Relaxed surfaces of OsNi3As4Se4 (P1)

Miller indices refer to the conventional cell with roughly a = 5.8 Å, b = 5.8 Å, c = 5.8 Å, alpha = 90.1°, beta = 90.0°, gamma = 90.0°. A slab's termination, or an adsorbate's site, needn't be the most stable one. Unless it was free, the lattice is the bulk crystal's, which may come from another functional.

A (100) slab (8 As, 6 Ni, 2 Os and 8 Se atoms), relaxed in RPBE with the first 12 atoms held:
24
Lattice="5.9561 0 0 0.0449 5.9629 0 0 0 24.7696" pbc="T T F"
Se 0.848 3.637 5.943
Se 3.791 5.141 5.902
Ni 3.011 2.98 6.794
Os 5.994 5.868 6.773
As 5.234 2.2 7.246
As 2.269 0.672 7.266
As 2.184 3.724 8.88
As 5.208 5.232 8.888
Ni 5.904 3.013 9.615
Ni 2.959 5.942 9.62
Se 0.625 0.719 10.332
Se 3.613 2.277 10.348
Se 0.676 3.686 11.928
Se 3.654 5.266 11.919
Os 5.904 0.032 12.669
Ni 2.927 2.985 12.651
As 2.18 0.748 13.343
As 5.145 2.245 13.298
As 2.348 3.693 14.976
As 5.377 5.236 14.975
Ni 3.036 0.026 15.474
Ni 0.094 2.912 15.453
Se 0.908 0.759 16.342
Se 3.895 2.188 16.269

A (100) slab (8 As, 6 Ni, 2 Os and 8 Se atoms), relaxed in RPBE with the first 12 atoms held:
24
Lattice="5.9561 0 0 0.0449 5.9629 0 0 0 24.7696" pbc="T T F"
Se 0.902 0.773 5.912
Se 3.888 2.202 5.967
Ni 3.034 0.033 6.772
Ni 0.094 2.935 6.784
As 2.346 3.698 7.279
As 5.37 5.258 7.289
As 2.168 0.734 8.886
As 5.145 2.284 8.909
Os 5.882 0.053 9.6
Ni 2.919 2.986 9.606
Se 0.656 3.707 10.344
Se 3.637 5.27 10.348
Se 0.604 0.73 11.931
Se 3.592 2.299 11.911
Ni 2.877 0.002 12.648
Ni 5.862 3.021 12.645
As 2.134 3.758 13.346
As 5.174 5.234 13.355
As 2.22 0.691 14.988
As 5.185 2.213 15.008
Ni 2.96 2.999 15.444
Os 5.947 5.88 15.473
Se 0.804 3.652 16.304
Se 3.744 5.156 16.341

A (100) slab with H added as an adsorbate (16 As, 1 H, 12 Ni, 4 Os and 16 Se atoms), relaxed in RPBE with the first 24 atoms held:
49
Lattice="-5.9111 5.9629 0 -6.001 -5.9629 0 0 0 24.7696" pbc="T T F"
Se -11.01 0.773 5.912
Se -5.054 0.773 5.912
Se -8.069 -3.761 5.967
Se -8.024 2.202 5.967
Ni -5.907 -3.028 6.784
Ni -8.878 0.033 6.772
Ni -2.922 0.033 6.772
Ni -5.862 2.935 6.784
As -9.611 -2.265 7.279
As -3.655 -2.265 7.279
As -6.587 -0.705 7.289
As -6.542 5.258 7.289
As -6.812 -3.679 8.909
As -9.744 0.734 8.886
As -3.788 0.734 8.886
As -6.767 2.284 8.909
Ni -3.082 -2.977 9.606
Os -6.03 0.053 9.6
Os -0.074 0.053 9.6
Ni -3.038 2.986 9.606
Se -5.345 -2.256 10.344
Se -8.32 -0.693 10.348
Se -2.364 -0.693 10.348
Se -5.3 3.707 10.344
Se -5.391 -5.234 11.933
Se -5.365 0.725 11.945
Se -8.329 2.307 11.893
Se -2.361 2.297 11.912
Ni -6.1 -2.927 12.649
Ni -9.03 0.004 12.644
Ni -6.039 3.017 12.621
Ni -3.087 -0.004 12.671
As -3.861 -2.213 13.335
As -0.822 -0.728 13.346
As -3.817 3.749 13.339
As -6.839 -0.697 13.377
As -6.657 2.242 14.938
As -6.751 -3.77 15.003
As -9.639 0.679 14.986
As -3.698 0.691 15.075
Ni -8.961 -2.973 15.436
Ni -8.894 2.983 15.419
Os -5.921 5.879 15.456
Os -5.936 -0.088 15.583
Se -5.127 -2.308 16.265
Se -2.188 -0.845 16.342
Se -5.118 3.653 16.292
Se -8.206 -0.86 16.357
H -6.231 0.927 16.828

A (100) slab with H added as an adsorbate (16 As, 1 H, 12 Ni, 4 Os and 16 Se atoms), relaxed in RPBE with the first 24 atoms held:
49
Lattice="-5.9111 5.9629 0 -6.001 -5.9629 0 0 0 24.7696" pbc="T T F"
Se -11.01 0.773 5.912
Se -5.054 0.773 5.912
Se -8.069 -3.761 5.967
Se -8.024 2.202 5.967
Ni -5.907 -3.028 6.784
Ni -8.878 0.033 6.772
Ni -2.922 0.033 6.772
Ni -5.862 2.935 6.784
As -9.611 -2.265 7.279
As -3.655 -2.265 7.279
As -6.587 -0.705 7.289
As -6.542 5.258 7.289
As -6.812 -3.679 8.909
As -9.744 0.734 8.886
As -3.788 0.734 8.886
As -6.767 2.284 8.909
Ni -3.082 -2.977 9.606
Os -6.03 0.053 9.6
Os -0.074 0.053 9.6
Ni -3.038 2.986 9.606
Se -5.345 -2.256 10.344
Se -8.32 -0.693 10.348
Se -2.364 -0.693 10.348
Se -5.3 3.707 10.344
Se -5.406 -5.242 11.948
Se -5.361 0.73 11.941
Se -8.327 2.288 11.923
Se -2.382 2.294 11.915
Ni -6.06 -2.917 12.509
Ni -9.069 -0.033 12.666
Ni -3.093 -0.014 12.667
Ni -6.065 3.008 12.658
As -3.878 -2.22 13.349
As -6.807 -0.76 13.324
As -0.852 -0.734 13.406
As -3.829 3.709 13.392
H -6.459 -3.369 14.009
As -9.797 0.597 15.037
As -3.814 0.588 15.035
As -6.819 2.093 15.025
Ni -3.14 -3.08 15.46
Os -6.099 -0.212 15.486
As -6.936 -3.94 15.553
Ni -3.106 2.891 15.554
Os -6.034 5.723 15.593
Se -5.24 -2.371 16.432
Se -2.36 -0.96 16.385
Se -8.302 -0.89 16.362
Se -5.253 3.499 16.361

A (100) slab with S added as an adsorbate (16 As, 12 Ni, 4 Os, 1 S and 16 Se atoms), relaxed in RPBE with the first 24 atoms held:
49
Lattice="-5.9111 5.9629 0 -6.001 -5.9629 0 0 0 24.7696" pbc="T T F"
Se -11.01 0.773 5.912
Se -5.054 0.773 5.912
Se -8.069 -3.761 5.967
Se -8.024 2.202 5.967
Ni -5.907 -3.028 6.784
Ni -8.878 0.033 6.772
Ni -2.922 0.033 6.772
Ni -5.862 2.935 6.784
As -9.611 -2.265 7.279
As -3.655 -2.265 7.279
As -6.587 -0.705 7.289
As -6.542 5.258 7.289
As -6.812 -3.679 8.909
As -9.744 0.734 8.886
As -3.788 0.734 8.886
As -6.767 2.284 8.909
Ni -3.082 -2.977 9.606
Os -6.03 0.053 9.6
Os -0.074 0.053 9.6
Ni -3.038 2.986 9.606
Se -5.345 -2.256 10.344
Se -8.32 -0.693 10.348
Se -2.364 -0.693 10.348
Se -5.3 3.707 10.344
Se -5.346 0.736 11.929
Se -8.33 2.292 11.889
Se -2.376 2.288 11.884
Se -5.417 -5.258 11.959
Ni -6.088 -2.947 12.591
Ni -9.052 -0.008 12.647
Ni -3.06 -0.001 12.66
Ni -6.056 3.031 12.651
As -3.877 -2.205 13.296
As -6.782 -0.722 13.343
As -3.821 3.738 13.322
As -0.843 -0.708 13.443
As -6.763 -3.656 14.872
As -9.672 0.663 14.97
As -3.713 0.682 14.99
As -6.721 2.217 14.955
Ni -3.039 -2.99 15.379
Ni -2.988 3.001 15.428
Os -6.01 -0.07 15.469
Os -0.016 0.002 15.755
Se -5.167 -2.307 16.241
Se -8.202 -0.807 16.343
Se -5.134 3.666 16.262
Se -2.35 -0.9 16.368
S -6.305 -4.669 17.505

A (100) slab with S added as an adsorbate (16 As, 12 Ni, 4 Os, 1 S and 16 Se atoms), relaxed in RPBE with the first 24 atoms held:
49
Lattice="-5.9111 5.9629 0 -6.001 -5.9629 0 0 0 24.7696" pbc="T T F"
Se -11.01 0.773 5.912
Se -5.054 0.773 5.912
Se -8.069 -3.761 5.967
Se -8.024 2.202 5.967
Ni -5.907 -3.028 6.784
Ni -8.878 0.033 6.772
Ni -2.922 0.033 6.772
Ni -5.862 2.935 6.784
As -9.611 -2.265 7.279
As -3.655 -2.265 7.279
As -6.587 -0.705 7.289
As -6.542 5.258 7.289
As -6.812 -3.679 8.909
As -9.744 0.734 8.886
As -3.788 0.734 8.886
As -6.767 2.284 8.909
Ni -3.082 -2.977 9.606
Os -6.03 0.053 9.6
Os -0.074 0.053 9.6
Ni -3.038 2.986 9.606
Se -5.345 -2.256 10.344
Se -8.32 -0.693 10.348
Se -2.364 -0.693 10.348
Se -5.3 3.707 10.344
Se -5.389 0.719 11.948
Se -8.33 2.27 11.935
Se -5.417 -5.225 11.953
Se -2.359 2.29 11.985
Ni -6.085 -2.916 12.495
Ni -9.085 -0.03 12.677
Ni -3.124 -0.015 12.656
Ni -6.064 3.003 12.687
As -3.93 -2.227 13.317
As -6.839 -0.793 13.336
As -0.877 -0.723 13.384
As -3.817 3.702 13.442
As -9.854 0.646 14.991
As -3.864 0.577 14.982
As -6.855 2.134 15.008
Ni -3.195 -3.043 15.424
Os -6.149 -0.18 15.49
Ni -3.185 2.945 15.646
Os -6.077 5.735 15.563
As -7.001 -3.949 15.838
Se -5.241 -2.293 16.446
Se -2.413 -0.96 16.365
Se -8.372 -0.739 16.385
Se -5.366 3.539 16.422
S -2.303 2.193 17.626

A (100) slab with S added as an adsorbate (16 As, 12 Ni, 4 Os, 1 S and 16 Se atoms), relaxed in RPBE with the first 24 atoms held:
49
Lattice="-5.9111 5.9629 0 -6.001 -5.9629 0 0 0 24.7696" pbc="T T F"
Se -5.153 -2.326 5.943
Se -8.166 -0.822 5.902
Se -2.21 -0.822 5.902
Se -5.108 3.637 5.943
Ni -8.946 -2.983 6.794
Os -5.963 -0.095 6.773
Ni -8.901 2.98 6.794
Os -5.918 5.868 6.773
As -6.723 -3.763 7.246
As -6.678 2.2 7.246
As -9.643 0.672 7.266
As -3.687 0.672 7.266
As -3.817 -2.239 8.88
As -6.749 -0.73 8.888
As -0.793 -0.73 8.888
As -3.772 3.724 8.88
Ni -6.053 -2.95 9.615
Ni -8.998 -0.02 9.62
Ni -3.042 -0.02 9.62
Ni -6.008 3.013 9.615
Se -5.376 -5.244 10.332
Se -5.331 0.719 10.332
Se -8.299 2.277 10.348
Se -2.343 2.277 10.348
Se -8.333 -0.683 11.941
Se -2.381 -0.689 11.947
Se -5.337 -2.261 11.982
Se -5.302 3.708 11.951
Ni -3.09 -2.983 12.521
Os -6.042 0.056 12.675
Os -0.086 0.051 12.662
Ni -3.038 2.999 12.68
As -9.78 0.823 13.324
As -6.857 2.27 13.268
As -6.8 -3.68 13.398
As -3.815 0.758 13.365
As -0.748 -0.685 14.953
As -6.708 -0.619 14.964
As -3.716 3.734 14.98
Ni -5.999 2.96 15.43
Ni -9.001 0.09 15.489
Ni -6.094 -2.972 15.629
Ni -3.002 0.161 15.559
As -3.818 -2.103 15.658
Se -8.273 -3.646 16.412
Se -11.17 0.687 16.369
Se -5.181 0.855 16.374
Se -8.027 2.135 16.365
S -5.041 -2.217 17.512
